Relaxed surfaces of Fe (Fm-3m)

Miller indices refer to the conventional cell with roughly a = 3.7 Å. A slab's termination, or an adsorbate's site, needn't be the most stable one. Unless it was free, the lattice is the bulk crystal's, which may come from another functional.

A (111) slab with C added as an adsorbate (CFe35, net moment 98.7 μB), relaxed in r2SCAN with the first 21 atoms held:
36
Lattice="-1.29 6.7033 0 -6.4502 2.2344 0 0 0 22.5665" pbc="T T F"
Fe 0 0 5.841
Fe -3.87 2.234 5.841
Fe -1.29 2.234 5.841
Fe -5.16 4.469 5.841
Fe -2.58 4.469 5.841
Fe -6.45 6.703 5.841
Fe -3.87 6.703 5.841
Fe -2.58 1.49 7.93
Fe -6.45 3.724 7.93
Fe -3.87 3.724 7.93
Fe -1.29 3.724 7.93
Fe -5.16 5.958 7.93
Fe -2.58 5.958 7.93
Fe -6.45 8.193 7.93
Fe -1.29 0.745 10.033
Fe -5.16 2.979 10.033
Fe -2.58 2.979 10.033
Fe -6.45 5.214 10.033
Fe -3.87 5.214 10.033
Fe -1.29 5.214 10.033
Fe -5.16 7.448 10.033
Fe -3.807 2.192 12.117
Fe -1.29 2.234 12.094
Fe -6.445 2.31 12.117
Fe -6.518 6.67 12.117
Fe -5.075 4.364 12.213
Fe -2.532 4.595 12.213
Fe -4.003 6.682 12.213
Fe -1.284 0.531 14.147
Fe -2.768 3.081 14.147
Fe -6.268 5.326 14.147
Fe -5.205 2.943 14.313
Fe -1.237 5.193 14.313
Fe -5.169 7.505 14.313
Fe -3.87 5.214 14.446
C -1.29 2.234 14.8

A (111) slab with C added as an adsorbate (CFe35, net moment 97.3 μB), relaxed in r2SCAN with the first 21 atoms held:
36
Lattice="-1.29 6.7033 0 -6.4502 2.2344 0 0 0 22.5665" pbc="T T F"
Fe 0 0 5.841
Fe -3.87 2.234 5.841
Fe -1.29 2.234 5.841
Fe -5.16 4.469 5.841
Fe -2.58 4.469 5.841
Fe -6.45 6.703 5.841
Fe -3.87 6.703 5.841
Fe -2.58 1.49 7.93
Fe -6.45 3.724 7.93
Fe -3.87 3.724 7.93
Fe -1.29 3.724 7.93
Fe -5.16 5.958 7.93
Fe -2.58 5.958 7.93
Fe -6.45 8.193 7.93
Fe -1.29 0.745 10.033
Fe -5.16 2.979 10.033
Fe -2.58 2.979 10.033
Fe -6.45 5.214 10.033
Fe -3.87 5.214 10.033
Fe -1.29 5.214 10.033
Fe -5.16 7.448 10.033
Fe -4.287 1.983 12.15
Fe -1.762 2.011 12.071
Fe -5.57 4.203 12.08
Fe -3.052 4.289 12.145
Fe -4.238 6.485 12.119
Fe -6.853 6.382 12.173
Fe -1.639 6.472 12.198
Fe -0.699 1.489 14.152
Fe -2.397 3.38 14.174
Fe -5.271 5.463 14.174
Fe -4.515 7.789 14.235
Fe -4.813 3.09 14.253
Fe -2.893 5.822 14.298
Fe -6.983 7.495 14.275
C -7.06 5.62 14.589

A (111) slab with O added as an adsorbate (Fe35O, net moment 100 μB), relaxed in r2SCAN with the first 21 atoms held:
36
Lattice="-1.29 6.7033 0 -6.4502 2.2344 0 0 0 22.5665" pbc="T T F"
Fe 0 0 5.841
Fe -3.87 2.234 5.841
Fe -1.29 2.234 5.841
Fe -5.16 4.469 5.841
Fe -2.58 4.469 5.841
Fe -6.45 6.703 5.841
Fe -3.87 6.703 5.841
Fe -2.58 1.49 7.93
Fe -6.45 3.724 7.93
Fe -3.87 3.724 7.93
Fe -1.29 3.724 7.93
Fe -5.16 5.958 7.93
Fe -2.58 5.958 7.93
Fe -6.45 8.193 7.93
Fe -1.29 0.745 10.033
Fe -5.16 2.979 10.033
Fe -2.58 2.979 10.033
Fe -6.45 5.214 10.033
Fe -3.87 5.214 10.033
Fe -1.29 5.214 10.033
Fe -5.16 7.448 10.033
Fe -1.841 1.925 12.147
Fe -7.006 6.384 12.121
Fe -4.413 6.383 12.139
Fe -1.84 6.391 12.135
Fe -4.43 1.915 12.155
Fe -5.705 4.139 12.151
Fe -3.128 4.156 12.154
Fe -1.222 0.789 14.201
Fe -6.408 5.266 14.179
Fe -1.193 5.263 14.179
Fe -5.084 7.448 14.202
Fe -5.172 2.957 14.334
Fe -2.456 2.997 14.301
Fe -3.839 5.307 14.302
O -3.802 3.756 15.365

A (111) slab with H added as an adsorbate (Fe35H, net moment 99.9 μB), relaxed in r2SCAN with the first 21 atoms held:
36
Lattice="-1.29 6.7033 0 -6.4502 2.2344 0 0 0 22.5665" pbc="T T F"
Fe 0 0 5.841
Fe -3.87 2.234 5.841
Fe -1.29 2.234 5.841
Fe -5.16 4.469 5.841
Fe -2.58 4.469 5.841
Fe -6.45 6.703 5.841
Fe -3.87 6.703 5.841
Fe -2.58 1.49 7.93
Fe -6.45 3.724 7.93
Fe -3.87 3.724 7.93
Fe -1.29 3.724 7.93
Fe -5.16 5.958 7.93
Fe -2.58 5.958 7.93
Fe -6.45 8.193 7.93
Fe -1.29 0.745 10.033
Fe -5.16 2.979 10.033
Fe -2.58 2.979 10.033
Fe -6.45 5.214 10.033
Fe -3.87 5.214 10.033
Fe -1.29 5.214 10.033
Fe -5.16 7.448 10.033
Fe -3.825 2.229 12.133
Fe -5.187 4.432 12.133
Fe -2.598 4.511 12.133
Fe -6.45 6.703 12.088
Fe -1.283 2.239 12.16
Fe -3.878 6.707 12.16
Fe -1.29 6.695 12.16
Fe -3.87 3.724 14.18
Fe -1.312 3.78 14.156
Fe -5.198 5.911 14.156
Fe -6.391 8.184 14.156
Fe -2.558 1.479 14.335
Fe -6.471 3.71 14.335
Fe -2.582 5.983 14.335
H -1.29 0.745 15.369

A (111) slab with H added as an adsorbate (Fe35H, net moment 100 μB), relaxed in r2SCAN with the first 21 atoms held:
36
Lattice="-1.29 6.7033 0 -6.4502 2.2344 0 0 0 22.5665" pbc="T T F"
Fe 0 0 5.841
Fe -3.87 2.234 5.841
Fe -1.29 2.234 5.841
Fe -5.16 4.469 5.841
Fe -2.58 4.469 5.841
Fe -6.45 6.703 5.841
Fe -3.87 6.703 5.841
Fe -2.58 1.49 7.93
Fe -6.45 3.724 7.93
Fe -3.87 3.724 7.93
Fe -1.29 3.724 7.93
Fe -5.16 5.958 7.93
Fe -2.58 5.958 7.93
Fe -6.45 8.193 7.93
Fe -1.29 0.745 10.033
Fe -5.16 2.979 10.033
Fe -2.58 2.979 10.033
Fe -6.45 5.214 10.033
Fe -3.87 5.214 10.033
Fe -1.29 5.214 10.033
Fe -5.16 7.448 10.033
Fe 0 0 12.126
Fe -3.875 2.242 12.123
Fe -1.294 2.226 12.123
Fe -2.571 4.469 12.123
Fe -5.185 4.481 12.153
Fe -6.428 6.719 12.153
Fe -3.868 6.676 12.153
Fe -2.627 1.49 14.172
Fe -1.267 3.683 14.172
Fe -3.846 3.765 14.172
Fe -6.444 3.7 14.268
Fe -5.16 5.958 14.273
Fe -2.562 5.976 14.268
Fe -6.474 8.2 14.268
H 0 0 15.306

A (111) slab with CO added as an adsorbate (CFe35O, net moment 98.3 μB), relaxed in r2SCAN with the first 21 atoms held:
37
Lattice="-1.29 6.7033 0 -6.4502 2.2344 0 0 0 22.5665" pbc="T T F"
Fe 0 0 5.841
Fe -3.87 2.234 5.841
Fe -1.29 2.234 5.841
Fe -5.16 4.469 5.841
Fe -2.58 4.469 5.841
Fe -6.45 6.703 5.841
Fe -3.87 6.703 5.841
Fe -2.58 1.49 7.93
Fe -6.45 3.724 7.93
Fe -3.87 3.724 7.93
Fe -1.29 3.724 7.93
Fe -5.16 5.958 7.93
Fe -2.58 5.958 7.93
Fe -6.45 8.193 7.93
Fe -1.29 0.745 10.033
Fe -5.16 2.979 10.033
Fe -2.58 2.979 10.033
Fe -6.45 5.214 10.033
Fe -3.87 5.214 10.033
Fe -1.29 5.214 10.033
Fe -5.16 7.448 10.033
Fe -4.393 1.94 12.142
Fe -1.81 1.939 12.148
Fe -5.669 4.172 12.149
Fe -3.083 4.176 12.148
Fe -6.958 6.39 12.127
Fe -1.815 6.419 12.126
Fe -4.385 6.409 12.153
Fe -1.138 0.851 14.249
Fe -4.989 3.102 14.227
Fe -2.381 3.096 14.217
Fe -3.673 5.316 14.234
Fe -1.083 5.331 14.184
Fe -4.975 7.554 14.23
Fe -6.276 5.298 14.253
C -6.865 7.905 15.82
O -6.534 8.067 16.925

A (111) slab with H added as an adsorbate (Fe35H, net moment 99.1 μB), relaxed in r2SCAN with the first 21 atoms held:
36
Lattice="-1.29 6.7033 0 -6.4502 2.2344 0 0 0 22.5665" pbc="T T F"
Fe 0 0 5.841
Fe -3.87 2.234 5.841
Fe -1.29 2.234 5.841
Fe -5.16 4.469 5.841
Fe -2.58 4.469 5.841
Fe -6.45 6.703 5.841
Fe -3.87 6.703 5.841
Fe -2.58 1.49 7.93
Fe -6.45 3.724 7.93
Fe -3.87 3.724 7.93
Fe -1.29 3.724 7.93
Fe -5.16 5.958 7.93
Fe -2.58 5.958 7.93
Fe -6.45 8.193 7.93
Fe -1.29 0.745 10.033
Fe -5.16 2.979 10.033
Fe -2.58 2.979 10.033
Fe -6.45 5.214 10.033
Fe -3.87 5.214 10.033
Fe -1.29 5.214 10.033
Fe -5.16 7.448 10.033
Fe -4.372 1.94 12.146
Fe -1.793 1.943 12.146
Fe -5.666 4.172 12.145
Fe -6.959 6.41 12.141
Fe -4.381 6.41 12.132
Fe -1.797 6.413 12.145
Fe -3.084 4.177 12.154
Fe -1.058 0.885 14.211
Fe -4.959 3.063 14.228
Fe -2.382 3.084 14.223
Fe -6.234 5.341 14.213
Fe -3.674 5.323 14.236
Fe -1.12 5.336 14.221
Fe -4.958 7.563 14.232
H -4.954 6.075 15.236
